Relaxed structures from a DFT study of these cases:
- a single W adatom on W(110)
- a 2-atom W cluster on W(110)
- a 3-atom W cluster on W(110)
- a 4-atom W cluster on W(110)
- a 5-atom W cluster on W(110)
- a 6-atom W cluster on W(110)

They can include metastable forms and reference structures, such as a clean host or a free molecule. Learned potentials proposed many of the starting structures, and made any amorphous part.

A slab (W97), relaxed in r2SCAN+rVV10 with the first 48 atoms held:
97
Lattice="10.9521 -7.7443 0 7.3014 10.3257 0 0 0 25.2" pbc="T T F"
W 7.301 -5.163 2
W 10.039 -5.163 2
W 3.651 -2.581 2
W 6.389 -2.581 2
W 9.127 -2.581 2
W 11.865 -2.581 2
W 0 0 2
W 2.738 0 2
W 5.476 0 2
W 8.214 0 2
W 10.952 0 2
W 13.69 0 2
W 1.825 2.581 2
W 4.563 2.581 2
W 7.301 2.581 2
W 10.039 2.581 2
W 12.778 2.581 2
W 15.516 2.581 2
W 3.651 5.163 2
W 6.389 5.163 2
W 9.127 5.163 2
W 11.865 5.163 2
W 5.476 7.744 2
W 8.214 7.744 2
W 9.127 -6.454 4.236
W 5.476 -3.872 4.236
W 8.214 -3.872 4.236
W 10.952 -3.872 4.236
W 1.825 -1.291 4.236
W 4.563 -1.291 4.236
W 7.301 -1.291 4.236
W 10.039 -1.291 4.236
W 12.778 -1.291 4.236
W 0.913 1.291 4.236
W 3.651 1.291 4.236
W 6.389 1.291 4.236
W 9.127 1.291 4.236
W 11.865 1.291 4.236
W 14.603 1.291 4.236
W 2.738 3.872 4.236
W 5.476 3.872 4.236
W 8.214 3.872 4.236
W 10.952 3.872 4.236
W 13.69 3.872 4.236
W 4.563 6.454 4.236
W 7.301 6.454 4.236
W 10.039 6.454 4.236
W 6.389 9.035 4.236
W 9.107 -2.609 6.448
W 12.797 2.609 6.448
W 7.301 -5.163 6.484
W 10.045 -5.171 6.48
W 3.646 -2.578 6.478
W 6.379 -2.579 6.48
W 11.858 -2.586 6.484
W 14.592 -2.574 6.493
W 0.005 -0.003 6.478
W 2.74 0.003 6.481
W 5.477 0.004 6.482
W 8.212 -0.008 6.484
W 10.952 0 6.462
W 13.692 0.008 6.484
W 1.829 2.584 6.482
W 4.565 2.583 6.485
W 7.313 2.574 6.494
W 10.046 2.586 6.484
W 15.525 2.579 6.48
W 6.388 5.161 6.485
W 9.123 5.16 6.482
W 11.859 5.171 6.48
W 5.475 7.74 6.482
W 8.212 7.741 6.481
W 9.134 -6.459 8.637
W 5.468 -3.867 8.637
W 8.216 -3.869 8.616
W 10.97 -3.891 8.646
W 1.825 -1.291 8.64
W 4.555 -1.287 8.641
W 7.278 -1.279 8.646
W 10.016 -1.326 8.645
W 0.919 1.284 8.641
W 3.655 1.297 8.646
W 11.89 1.325 8.645
W 14.627 1.28 8.646
W 5.476 3.872 8.644
W 10.933 3.89 8.646
W 13.688 3.869 8.616
W 7.297 6.447 8.646
W 10.033 6.46 8.641
W 6.397 9.031 8.641
W 13.692 -3.862 8.655
W 15.506 -1.296 8.655
W 6.397 1.296 8.655
W 8.212 3.862 8.655
W 12.74 -1.264 8.758
W 9.165 1.264 8.759
W 10.949 0.002 10.475

A slab (W97), relaxed in RPBE with the first 48 atoms held:
97
Lattice="11.0765 -7.8323 0 7.3843 10.443 0 0 0 25.4863" pbc="T T F"
W 7.384 -5.222 2.023
W 10.153 -5.222 2.023
W 3.692 -2.61 2.023
W 6.462 -2.61 2.023
W 9.231 -2.61 2.023
W 12 -2.61 2.023
W 0 0 2.023
W 2.769 0 2.023
W 5.538 0 2.023
W 8.307 0 2.023
W 11.076 0 2.023
W 13.846 0 2.023
W 1.846 2.61 2.023
W 4.615 2.61 2.023
W 7.384 2.61 2.023
W 10.153 2.61 2.023
W 12.923 2.61 2.023
W 15.692 2.61 2.023
W 3.693 5.222 2.023
W 6.462 5.222 2.023
W 9.231 5.222 2.023
W 12 5.222 2.023
W 5.538 7.832 2.023
W 8.307 7.832 2.023
W 9.231 -6.527 4.284
W 5.538 -3.916 4.284
W 8.307 -3.916 4.284
W 11.076 -3.916 4.284
W 1.846 -1.306 4.284
W 4.615 -1.306 4.284
W 7.384 -1.306 4.284
W 10.153 -1.306 4.284
W 12.923 -1.306 4.284
W 0.923 1.306 4.284
W 3.692 1.306 4.284
W 6.462 1.306 4.284
W 9.231 1.306 4.284
W 12 1.306 4.284
W 14.769 1.306 4.284
W 2.769 3.916 4.284
W 5.538 3.916 4.284
W 8.307 3.916 4.284
W 11.076 3.916 4.284
W 13.846 3.916 4.284
W 4.615 6.527 4.284
W 7.384 6.527 4.284
W 10.153 6.527 4.284
W 6.462 9.138 4.284
W 9.21 -2.64 6.519
W 11.076 0 6.536
W 12.943 2.64 6.519
W 7.384 -5.221 6.557
W 10.159 -5.23 6.553
W 3.687 -2.607 6.551
W 6.451 -2.608 6.553
W 11.992 -2.614 6.558
W 14.756 -2.602 6.568
W 0.005 -0.003 6.551
W 2.772 0.004 6.553
W 5.54 0.004 6.555
W 8.306 -0.008 6.558
W 13.847 0.008 6.558
W 1.85 2.614 6.555
W 4.617 2.613 6.559
W 7.397 2.602 6.568
W 10.161 2.615 6.558
W 15.702 2.608 6.553
W 6.46 5.22 6.559
W 9.226 5.219 6.555
W 11.994 5.23 6.552
W 5.537 7.828 6.555
W 8.305 7.829 6.553
W 9.238 -6.532 8.728
W 5.531 -3.911 8.728
W 8.309 -3.915 8.707
W 11.094 -3.937 8.737
W 13.846 -3.905 8.747
W 1.846 -1.305 8.731
W 4.606 -1.302 8.732
W 7.359 -1.296 8.736
W 10.127 -1.342 8.743
W 15.681 -1.31 8.747
W 0.929 1.298 8.732
W 3.696 1.311 8.737
W 6.472 1.31 8.747
W 12.026 1.342 8.743
W 14.794 1.296 8.737
W 5.538 3.916 8.736
W 8.307 3.905 8.747
W 11.059 3.937 8.736
W 13.845 3.915 8.707
W 7.38 6.521 8.737
W 10.147 6.534 8.732
W 6.47 9.135 8.732
W 12.884 -1.278 8.855
W 9.269 1.278 8.855
W 11.074 0.002 10.588

A slab (W97), relaxed in PBEsol with the first 48 atoms held:
97
Lattice="10.9275 -7.7269 0 7.285 10.3025 0 0 0 25.1433" pbc="T T F"
W 7.285 -5.151 1.995
W 10.017 -5.151 1.995
W 3.643 -2.575 1.995
W 6.375 -2.575 1.995
W 9.106 -2.575 1.995
W 11.838 -2.575 1.995
W 0 0 1.995
W 2.732 0 1.995
W 5.464 0 1.995
W 8.195 0 1.995
W 10.927 0 1.995
W 13.659 0 1.995
W 1.821 2.575 1.995
W 4.553 2.575 1.995
W 7.285 2.575 1.995
W 10.017 2.575 1.995
W 12.749 2.575 1.995
W 15.481 2.575 1.995
W 3.643 5.151 1.995
W 6.375 5.151 1.995
W 9.106 5.151 1.995
W 11.838 5.151 1.995
W 5.464 7.727 1.995
W 8.195 7.727 1.995
W 9.106 -6.439 4.227
W 5.464 -3.863 4.227
W 8.195 -3.863 4.227
W 10.927 -3.863 4.227
W 1.821 -1.288 4.227
W 4.553 -1.288 4.227
W 7.285 -1.288 4.227
W 10.017 -1.288 4.227
W 12.749 -1.288 4.227
W 0.911 1.288 4.227
W 3.643 1.288 4.227
W 6.375 1.288 4.227
W 9.106 1.288 4.227
W 11.838 1.288 4.227
W 14.57 1.288 4.227
W 2.732 3.863 4.227
W 5.464 3.863 4.227
W 8.195 3.863 4.227
W 10.927 3.863 4.227
W 13.659 3.863 4.227
W 4.553 6.439 4.227
W 7.285 6.44 4.227
W 10.017 6.44 4.227
W 6.375 9.015 4.227
W 9.087 -2.603 6.43
W 10.927 0 6.444
W 12.768 2.603 6.43
W 7.285 -5.151 6.465
W 10.023 -5.159 6.461
W 3.638 -2.572 6.459
W 6.365 -2.573 6.462
W 11.833 -2.579 6.466
W 14.559 -2.568 6.475
W 0.005 -0.003 6.459
W 2.734 0.003 6.46
W 5.465 0.004 6.463
W 8.194 -0.006 6.466
W 13.661 0.006 6.466
W 1.825 2.578 6.463
W 4.554 2.577 6.466
W 7.296 2.568 6.475
W 10.022 2.579 6.466
W 15.49 2.573 6.461
W 6.373 5.149 6.466
W 9.102 5.149 6.463
W 11.832 5.159 6.461
W 5.463 7.723 6.463
W 8.193 7.723 6.46
W 9.113 -6.444 8.611
W 5.457 -3.859 8.611
W 8.196 -3.863 8.592
W 10.944 -3.887 8.62
W 13.66 -3.853 8.629
W 1.821 -1.288 8.612
W 4.544 -1.285 8.614
W 7.258 -1.279 8.62
W 9.989 -1.329 8.617
W 15.471 -1.292 8.629
W 0.916 1.28 8.614
W 3.646 1.292 8.618
W 6.383 1.292 8.629
W 11.868 1.328 8.617
W 14.598 1.28 8.62
W 5.464 3.863 8.618
W 8.194 3.854 8.629
W 10.911 3.886 8.62
W 13.659 3.863 8.592
W 7.282 6.435 8.618
W 10.011 6.447 8.614
W 6.384 9.012 8.614
W 12.71 -1.26 8.729
W 9.145 1.261 8.729
W 10.925 0.002 10.435

A slab (W98), relaxed in r2SCAN+rVV10 with the first 48 atoms held:
98
Lattice="10.9521 -7.7443 0 7.3014 10.3257 0 0 0 25.2" pbc="T T F"
W 7.301 -5.163 2
W 10.039 -5.163 2
W 3.651 -2.581 2
W 6.389 -2.581 2
W 9.127 -2.581 2
W 11.865 -2.581 2
W 0 0 2
W 2.738 0 2
W 5.476 0 2
W 8.214 0 2
W 10.952 0 2
W 13.69 0 2
W 1.825 2.581 2
W 4.563 2.581 2
W 7.301 2.581 2
W 10.039 2.581 2
W 12.778 2.581 2
W 15.516 2.581 2
W 3.651 5.163 2
W 6.389 5.163 2
W 9.127 5.163 2
W 11.865 5.163 2
W 5.476 7.744 2
W 8.214 7.744 2
W 9.127 -6.454 4.236
W 5.476 -3.872 4.236
W 8.214 -3.872 4.236
W 10.952 -3.872 4.236
W 1.825 -1.291 4.236
W 4.563 -1.291 4.236
W 7.301 -1.291 4.236
W 10.039 -1.291 4.236
W 12.778 -1.291 4.236
W 0.913 1.291 4.236
W 3.651 1.291 4.236
W 6.389 1.291 4.236
W 9.127 1.291 4.236
W 11.865 1.291 4.236
W 14.603 1.291 4.236
W 2.738 3.872 4.236
W 5.476 3.872 4.236
W 8.214 3.872 4.236
W 10.952 3.872 4.236
W 13.69 3.872 4.236
W 4.563 6.454 4.236
W 7.301 6.454 4.236
W 10.039 6.454 4.236
W 6.389 9.035 4.236
W 10.04 -5.165 6.472
W 12.776 -5.16 6.472
W 3.653 -2.583 6.483
W 6.395 -2.585 6.491
W 9.133 -2.581 6.488
W 11.889 -2.559 6.457
W 2.732 -0.001 6.488
W 5.469 0.004 6.491
W 8.211 0.001 6.483
W 10.947 0.007 6.481
W 13.686 0.008 6.483
W 4.562 2.587 6.49
W 7.298 2.578 6.481
W 10.036 2.584 6.48
W 12.77 2.584 6.48
W 15.497 2.568 6.459
W 18.229 2.559 6.457
W 3.669 5.177 6.459
W 6.396 5.161 6.479
W 9.13 5.16 6.48
W 11.868 5.167 6.481
W 14.604 5.157 6.49
W 5.48 7.737 6.483
W 8.219 7.738 6.482
W 12.767 -1.275 8.624
W 9.12 1.298 8.643
W 11.857 1.302 8.64
W 14.61 1.314 8.621
W 5.483 3.858 8.647
W 8.215 3.868 8.641
W 10.951 3.876 8.641
W 13.683 3.886 8.647
W 4.557 6.43 8.621
W 7.309 6.442 8.64
W 10.046 6.447 8.644
W 6.399 9.019 8.624
W 9.155 -6.445 8.692
W 5.493 -3.87 8.655
W 8.215 -3.873 8.728
W 13.662 -3.881 8.692
W 10.956 -3.818 8.695
W 1.848 -1.307 8.654
W 4.566 -1.289 8.652
W 7.299 -1.293 8.651
W 10.017 -1.275 8.654
W 0.908 1.237 8.696
W 3.65 1.292 8.728
W 6.371 1.289 8.655
W 12.664 -5.212 10.61
W 10.153 -5.114 10.61

A slab (W98), relaxed in RPBE with the first 48 atoms held:
98
Lattice="11.0765 -7.8323 0 7.3843 10.443 0 0 0 25.4863" pbc="T T F"
W 7.384 -5.222 2.023
W 10.153 -5.222 2.023
W 3.692 -2.61 2.023
W 6.462 -2.61 2.023
W 9.231 -2.61 2.023
W 12 -2.61 2.023
W 0 0 2.023
W 2.769 0 2.023
W 5.538 0 2.023
W 8.307 0 2.023
W 11.076 0 2.023
W 13.846 0 2.023
W 1.846 2.61 2.023
W 4.615 2.61 2.023
W 7.384 2.61 2.023
W 10.153 2.61 2.023
W 12.923 2.61 2.023
W 15.692 2.61 2.023
W 3.693 5.222 2.023
W 6.462 5.222 2.023
W 9.231 5.222 2.023
W 12 5.222 2.023
W 5.538 7.832 2.023
W 8.307 7.832 2.023
W 9.231 -6.527 4.284
W 5.538 -3.916 4.284
W 8.307 -3.916 4.284
W 11.076 -3.916 4.284
W 1.846 -1.306 4.284
W 4.615 -1.306 4.284
W 7.384 -1.306 4.284
W 10.153 -1.306 4.284
W 12.923 -1.306 4.284
W 0.923 1.306 4.284
W 3.692 1.306 4.284
W 6.462 1.306 4.284
W 9.231 1.306 4.284
W 12 1.306 4.284
W 14.769 1.306 4.284
W 2.769 3.916 4.284
W 5.538 3.916 4.284
W 8.307 3.916 4.284
W 11.076 3.916 4.284
W 13.846 3.916 4.284
W 4.615 6.527 4.284
W 7.384 6.527 4.284
W 10.153 6.527 4.284
W 6.462 9.138 4.284
W 10.156 -5.224 6.548
W 12.921 -5.219 6.548
W 12.026 -2.589 6.53
W 15.673 2.597 6.531
W 18.434 2.589 6.53
W 3.711 5.235 6.531
W 3.695 -2.612 6.556
W 6.469 -2.615 6.564
W 9.238 -2.611 6.562
W 2.761 0 6.562
W 5.53 0.004 6.564
W 8.304 0.001 6.556
W 11.071 0.006 6.554
W 13.841 0.008 6.556
W 4.613 2.617 6.564
W 7.38 2.607 6.554
W 10.15 2.613 6.552
W 12.915 2.613 6.552
W 6.469 5.219 6.552
W 9.234 5.219 6.551
W 12.003 5.226 6.554
W 14.771 5.216 6.564
W 5.543 7.824 6.556
W 8.313 7.826 6.554
W 5.555 -3.915 8.747
W 4.617 -1.305 8.743
W 7.383 -1.306 8.743
W 10.133 -1.286 8.743
W 12.915 -1.287 8.713
W 6.444 1.305 8.747
W 9.224 1.316 8.735
W 11.992 1.317 8.731
W 14.775 1.329 8.712
W 5.544 3.905 8.737
W 8.309 3.913 8.732
W 11.075 3.92 8.732
W 13.84 3.928 8.737
W 4.609 6.504 8.712
W 7.392 6.515 8.731
W 10.16 6.516 8.735
W 6.469 9.12 8.713
W 9.251 9.119 8.743
W 9.261 -6.517 8.79
W 8.305 -3.914 8.82
W 11.078 -3.86 8.798
W 13.815 -3.926 8.79
W 0.922 1.249 8.798
W 3.694 1.304 8.82
W 12.808 -5.268 10.732
W 10.268 -5.175 10.732

A slab (W98), relaxed in PBEsol with the first 48 atoms held:
98
Lattice="10.9275 -7.7269 0 7.285 10.3025 0 0 0 25.1433" pbc="T T F"
W 7.285 -5.151 1.995
W 10.017 -5.151 1.995
W 3.643 -2.575 1.995
W 6.375 -2.575 1.995
W 9.106 -2.575 1.995
W 11.838 -2.575 1.995
W 0 0 1.995
W 2.732 0 1.995
W 5.464 0 1.995
W 8.195 0 1.995
W 10.927 0 1.995
W 13.659 0 1.995
W 1.821 2.575 1.995
W 4.553 2.575 1.995
W 7.285 2.575 1.995
W 10.017 2.575 1.995
W 12.749 2.575 1.995
W 15.481 2.575 1.995
W 3.643 5.151 1.995
W 6.375 5.151 1.995
W 9.106 5.151 1.995
W 11.838 5.151 1.995
W 5.464 7.727 1.995
W 8.195 7.727 1.995
W 9.106 -6.439 4.227
W 5.464 -3.863 4.227
W 8.195 -3.863 4.227
W 10.927 -3.863 4.227
W 1.821 -1.288 4.227
W 4.553 -1.288 4.227
W 7.285 -1.288 4.227
W 10.017 -1.288 4.227
W 12.749 -1.288 4.227
W 0.911 1.288 4.227
W 3.643 1.288 4.227
W 6.375 1.288 4.227
W 9.106 1.288 4.227
W 11.838 1.288 4.227
W 14.57 1.288 4.227
W 2.732 3.863 4.227
W 5.464 3.863 4.227
W 8.195 3.863 4.227
W 10.927 3.863 4.227
W 13.659 3.863 4.227
W 4.553 6.439 4.227
W 7.285 6.44 4.227
W 10.017 6.44 4.227
W 6.375 9.015 4.227
W 11.862 -2.555 6.439
W 15.464 2.564 6.441
W 18.188 2.556 6.439
W 3.659 5.163 6.441
W 10.018 -5.152 6.455
W 12.747 -5.15 6.455
W 3.646 -2.577 6.464
W 6.381 -2.579 6.472
W 9.112 -2.575 6.469
W 2.726 -0.001 6.469
W 5.457 0.003 6.472
W 8.192 0.001 6.464
W 10.922 0.006 6.463
W 13.655 0.008 6.466
W 4.551 2.58 6.472
W 7.281 2.571 6.462
W 10.014 2.578 6.459
W 12.742 2.579 6.46
W 6.381 5.148 6.46
W 9.109 5.149 6.459
W 14.572 5.147 6.472
W 11.842 5.156 6.462
W 5.468 7.719 6.466
W 8.201 7.721 6.463
W 5.479 -3.863 8.629
W 4.556 -1.289 8.626
W 7.282 -1.287 8.626
W 9.996 -1.266 8.626
W 12.741 -1.268 8.598
W 6.359 1.288 8.629
W 9.102 1.3 8.616
W 11.832 1.3 8.614
W 14.576 1.31 8.597
W 5.47 3.854 8.619
W 8.197 3.861 8.613
W 10.925 3.866 8.613
W 13.653 3.873 8.619
W 4.547 6.417 8.597
W 7.291 6.427 8.614
W 10.021 6.427 8.616
W 6.382 8.995 8.598
W 9.127 8.993 8.626
W 9.133 -6.432 8.665
W 8.193 -3.861 8.695
W 13.633 -3.87 8.665
W 10.931 -3.804 8.668
W 0.907 1.229 8.668
W 3.645 1.285 8.695
W 12.631 -5.192 10.579
W 10.134 -5.11 10.579

A slab (W99), relaxed in r2SCAN+rVV10 with the first 48 atoms held:
99
Lattice="10.9521 -7.7443 0 7.3014 10.3257 0 0 0 25.2" pbc="T T F"
W 7.301 -5.163 2
W 10.039 -5.163 2
W 3.651 -2.581 2
W 6.389 -2.581 2
W 9.127 -2.581 2
W 11.865 -2.581 2
W 0 0 2
W 2.738 0 2
W 5.476 0 2
W 8.214 0 2
W 10.952 0 2
W 13.69 0 2
W 1.825 2.581 2
W 4.563 2.581 2
W 7.301 2.581 2
W 10.039 2.581 2
W 12.778 2.581 2
W 15.516 2.581 2
W 3.651 5.163 2
W 6.389 5.163 2
W 9.127 5.163 2
W 11.865 5.163 2
W 5.476 7.744 2
W 8.214 7.744 2
W 9.127 -6.454 4.236
W 5.476 -3.872 4.236
W 8.214 -3.872 4.236
W 10.952 -3.872 4.236
W 1.825 -1.291 4.236
W 4.563 -1.291 4.236
W 7.301 -1.291 4.236
W 10.039 -1.291 4.236
W 12.778 -1.291 4.236
W 0.913 1.291 4.236
W 3.651 1.291 4.236
W 6.389 1.291 4.236
W 9.127 1.291 4.236
W 11.865 1.291 4.236
W 14.603 1.291 4.236
W 2.738 3.872 4.236
W 5.476 3.872 4.236
W 8.214 3.872 4.236
W 10.952 3.872 4.236
W 13.69 3.872 4.236
W 4.563 6.454 4.236
W 7.301 6.454 4.236
W 10.039 6.454 4.236
W 6.389 9.035 4.236
W 7.295 -5.156 6.48
W 10.029 -5.16 6.483
W 3.659 -2.585 6.48
W 6.388 -2.582 6.478
W 9.121 -2.577 6.482
W 11.855 -2.606 6.465
W 0.004 0.005 6.485
W 2.745 -0.009 6.483
W 5.482 -0.004 6.482
W 8.216 0.003 6.481
W 10.951 -0.005 6.492
W 13.694 -0.001 6.48
W 1.813 2.564 6.461
W 4.544 2.563 6.465
W 7.298 2.578 6.492
W 10.039 2.581 6.5
W 12.782 2.585 6.49
W 15.52 2.602 6.461
W 3.649 5.16 6.473
W 6.386 5.167 6.48
W 9.129 5.169 6.49
W 11.862 5.159 6.48
W 5.495 7.772 6.468
W 8.232 7.755 6.461
W 8.203 -3.866 8.641
W 10.938 -3.862 8.623
W 4.572 -1.299 8.641
W 7.3 -1.293 8.645
W 0.927 1.311 8.619
W 3.664 1.281 8.623
W 13.672 3.873 8.647
W 16.405 3.875 8.623
W 10.046 6.436 8.648
W 12.775 6.451 8.639
W 9.137 9.014 8.623
W 6.405 9.059 8.634
W 10.022 -1.273 8.658
W 12.734 -1.291 8.713
W 6.411 1.28 8.658
W 9.13 1.296 8.663
W 11.865 1.292 8.734
W 14.607 1.282 8.688
W 5.49 3.831 8.713
W 2.752 3.892 8.682
W 8.215 3.873 8.734
W 10.938 3.853 8.665
W 4.588 6.489 8.727
W 7.292 6.455 8.688
W 13.718 -0.067 10.614
W 6.317 5.167 10.614
W 3.708 5.244 10.658

A slab (W99), relaxed in RPBE with the first 48 atoms held:
99
Lattice="11.0765 -7.8323 0 7.3843 10.443 0 0 0 25.4863" pbc="T T F"
W 7.384 -5.222 2.023
W 10.153 -5.222 2.023
W 3.692 -2.61 2.023
W 6.462 -2.61 2.023
W 9.231 -2.61 2.023
W 12 -2.61 2.023
W 0 0 2.023
W 2.769 0 2.023
W 5.538 0 2.023
W 8.307 0 2.023
W 11.076 0 2.023
W 13.846 0 2.023
W 1.846 2.61 2.023
W 4.615 2.61 2.023
W 7.384 2.61 2.023
W 10.153 2.61 2.023
W 12.923 2.61 2.023
W 15.692 2.61 2.023
W 3.693 5.222 2.023
W 6.462 5.222 2.023
W 9.231 5.222 2.023
W 12 5.222 2.023
W 5.538 7.832 2.023
W 8.307 7.832 2.023
W 9.231 -6.527 4.284
W 5.538 -3.916 4.284
W 8.307 -3.916 4.284
W 11.076 -3.916 4.284
W 1.846 -1.306 4.284
W 4.615 -1.306 4.284
W 7.384 -1.306 4.284
W 10.153 -1.306 4.284
W 12.923 -1.306 4.284
W 0.923 1.306 4.284
W 3.692 1.306 4.284
W 6.462 1.306 4.284
W 9.231 1.306 4.284
W 12 1.306 4.284
W 14.769 1.306 4.284
W 2.769 3.916 4.284
W 5.538 3.916 4.284
W 8.307 3.916 4.284
W 11.076 3.916 4.284
W 13.846 3.916 4.284
W 4.615 6.527 4.284
W 7.384 6.527 4.284
W 10.153 6.527 4.284
W 6.462 9.138 4.284
W 6.461 -2.612 6.549
W 11.991 -2.637 6.536
W 1.834 2.594 6.531
W 4.593 2.594 6.536
W 15.696 2.632 6.532
W 8.325 7.843 6.532
W 5.558 7.861 6.54
W 7.378 -5.215 6.552
W 10.143 -5.218 6.555
W 3.7 -2.615 6.552
W 9.225 -2.606 6.554
W 0.003 0.005 6.557
W 2.776 -0.009 6.555
W 5.545 -0.004 6.554
W 8.31 0.004 6.553
W 11.077 -0.006 6.566
W 13.851 -0.002 6.556
W 7.379 2.609 6.566
W 10.153 2.61 6.573
W 12.927 2.613 6.564
W 3.691 5.22 6.552
W 6.457 5.226 6.556
W 9.231 5.226 6.564
W 11.995 5.216 6.553
W 8.296 -3.91 8.732
W 11.064 -3.911 8.711
W 4.625 -1.314 8.732
W 7.38 -1.312 8.735
W 10.133 -1.292 8.747
W 0.938 1.327 8.71
W 3.701 1.296 8.711
W 6.481 1.29 8.747
W 13.831 3.921 8.738
W 16.592 3.922 8.713
W 10.163 6.515 8.738
W 12.921 6.525 8.729
W 9.243 9.118 8.713
W 6.481 9.166 8.718
W 12.877 -1.306 8.815
W 9.233 1.31 8.751
W 11.998 1.309 8.823
W 14.772 1.296 8.787
W 2.785 3.939 8.78
W 5.553 3.872 8.815
W 8.31 3.916 8.823
W 11.064 3.898 8.755
W 7.375 6.527 8.787
W 4.644 6.568 8.829
W 13.871 -0.074 10.735
W 6.382 5.221 10.735
W 3.756 5.312 10.786

A slab (W99), relaxed in PBEsol with the first 48 atoms held:
99
Lattice="10.9275 -7.7269 0 7.285 10.3025 0 0 0 25.1433" pbc="T T F"
W 7.285 -5.151 1.995
W 10.017 -5.151 1.995
W 3.643 -2.575 1.995
W 6.375 -2.575 1.995
W 9.106 -2.575 1.995
W 11.838 -2.575 1.995
W 0 0 1.995
W 2.732 0 1.995
W 5.464 0 1.995
W 8.195 0 1.995
W 10.927 0 1.995
W 13.659 0 1.995
W 1.821 2.575 1.995
W 4.553 2.575 1.995
W 7.285 2.575 1.995
W 10.017 2.575 1.995
W 12.749 2.575 1.995
W 15.481 2.575 1.995
W 3.643 5.151 1.995
W 6.375 5.151 1.995
W 9.106 5.151 1.995
W 11.838 5.151 1.995
W 5.464 7.727 1.995
W 8.195 7.727 1.995
W 9.106 -6.439 4.227
W 5.464 -3.863 4.227
W 8.195 -3.863 4.227
W 10.927 -3.863 4.227
W 1.821 -1.288 4.227
W 4.553 -1.288 4.227
W 7.285 -1.288 4.227
W 10.017 -1.288 4.227
W 12.749 -1.288 4.227
W 0.911 1.288 4.227
W 3.643 1.288 4.227
W 6.375 1.288 4.227
W 9.106 1.288 4.227
W 11.838 1.288 4.227
W 14.57 1.288 4.227
W 2.732 3.863 4.227
W 5.464 3.863 4.227
W 8.195 3.863 4.227
W 10.927 3.863 4.227
W 13.659 3.863 4.227
W 4.553 6.439 4.227
W 7.285 6.44 4.227
W 10.017 6.44 4.227
W 6.375 9.015 4.227
W 11.831 -2.597 6.446
W 1.811 2.562 6.444
W 4.535 2.562 6.446
W 15.482 2.594 6.443
W 8.212 7.735 6.443
W 7.278 -5.146 6.461
W 10.007 -5.147 6.464
W 3.649 -2.58 6.461
W 6.374 -2.576 6.456
W 9.101 -2.57 6.464
W 0.003 0.005 6.467
W 2.739 -0.008 6.464
W 5.471 -0.003 6.464
W 8.198 0.004 6.462
W 10.927 -0.004 6.474
W 13.663 -0.001 6.462
W 7.282 2.574 6.474
W 10.016 2.575 6.48
W 12.75 2.578 6.472
W 11.834 5.145 6.462
W 3.642 5.151 6.458
W 6.372 5.154 6.462
W 9.107 5.154 6.472
W 5.482 7.753 6.45
W 5.463 -3.864 8.611
W 8.184 -3.859 8.615
W 10.912 -3.859 8.596
W 4.561 -1.297 8.615
W 7.279 -1.297 8.616
W 9.994 -1.276 8.631
W 0.925 1.307 8.596
W 3.651 1.275 8.596
W 6.393 1.27 8.631
W 9.108 1.291 8.634
W 10.916 3.847 8.639
W 13.645 3.871 8.621
W 16.371 3.87 8.599
W 10.028 6.428 8.621
W 6.396 9.046 8.604
W 9.119 8.998 8.599
W 12.701 -1.293 8.686
W 11.837 1.292 8.7
W 14.574 1.284 8.662
W 5.475 3.817 8.686
W 2.744 3.881 8.656
W 8.2 3.864 8.7
W 7.28 6.442 8.662
W 4.584 6.483 8.692
W 13.702 -0.083 10.582
W 3.703 5.237 10.631
W 6.282 5.163 10.582

A slab (W100), relaxed in r2SCAN+rVV10 with the first 48 atoms held:
100
Lattice="10.9521 -7.7443 0 7.3014 10.3257 0 0 0 25.2" pbc="T T F"
W 7.301 -5.163 2
W 10.039 -5.163 2
W 3.651 -2.581 2
W 6.389 -2.581 2
W 9.127 -2.581 2
W 11.865 -2.581 2
W 0 0 2
W 2.738 0 2
W 5.476 0 2
W 8.214 0 2
W 10.952 0 2
W 13.69 0 2
W 1.825 2.581 2
W 4.563 2.581 2
W 7.301 2.581 2
W 10.039 2.581 2
W 12.778 2.581 2
W 15.516 2.581 2
W 3.651 5.163 2
W 6.389 5.163 2
W 9.127 5.163 2
W 11.865 5.163 2
W 5.476 7.744 2
W 8.214 7.744 2
W 9.127 -6.454 4.236
W 5.476 -3.872 4.236
W 8.214 -3.872 4.236
W 10.952 -3.872 4.236
W 1.825 -1.291 4.236
W 4.563 -1.291 4.236
W 7.301 -1.291 4.236
W 10.039 -1.291 4.236
W 12.778 -1.291 4.236
W 0.913 1.291 4.236
W 3.651 1.291 4.236
W 6.389 1.291 4.236
W 9.127 1.291 4.236
W 11.865 1.291 4.236
W 14.603 1.291 4.236
W 2.738 3.872 4.236
W 5.476 3.872 4.236
W 8.214 3.872 4.236
W 10.952 3.872 4.236
W 13.69 3.872 4.236
W 4.563 6.454 4.236
W 7.301 6.454 4.236
W 10.039 6.454 4.236
W 6.389 9.035 4.236
W 10.027 -5.18 6.453
W 3.651 -2.581 6.48
W 6.389 -2.586 6.49
W 9.124 -2.58 6.483
W 11.877 -2.564 6.453
W 2.734 -0.001 6.49
W 5.476 0 6.494
W 8.218 0.002 6.49
W 10.963 0.015 6.473
W 13.702 0.017 6.469
W 1.828 2.58 6.483
W 4.564 2.586 6.49
W 7.301 2.581 6.48
W 10.036 2.587 6.48
W 12.768 2.588 6.484
W 15.504 2.564 6.469
W 14.592 5.148 6.473
W 3.661 5.178 6.473
W 6.395 5.161 6.48
W 9.127 5.163 6.478
W 11.858 5.165 6.48
W 5.486 7.738 6.484
W 8.218 7.739 6.48
W 7.291 10.311 6.473
W 5.477 -3.857 8.649
W 10.952 -3.872 8.633
W 1.839 -1.285 8.649
W 9.113 1.285 8.649
W 11.841 1.295 8.636
W 14.603 1.291 8.61
W 5.475 3.857 8.649
W 8.212 3.87 8.641
W 10.94 3.881 8.643
W 13.678 3.893 8.636
W 4.575 6.432 8.636
W 7.313 6.445 8.643
W 10.041 6.456 8.641
W 6.413 9.031 8.636
W 8.199 -3.867 8.732
W 4.567 -1.286 8.66
W 7.284 -1.278 8.695
W 10.03 -1.278 8.732
W 12.781 -1.286 8.655
W 0.922 1.278 8.732
W 3.668 1.278 8.695
W 6.385 1.286 8.66
W 2.753 3.867 8.732
W 16.425 3.868 8.655
W 10.104 -5.072 10.697
W 11.8 -2.672 10.697
W 12.659 -5.079 10.752
W 9.246 -2.665 10.752
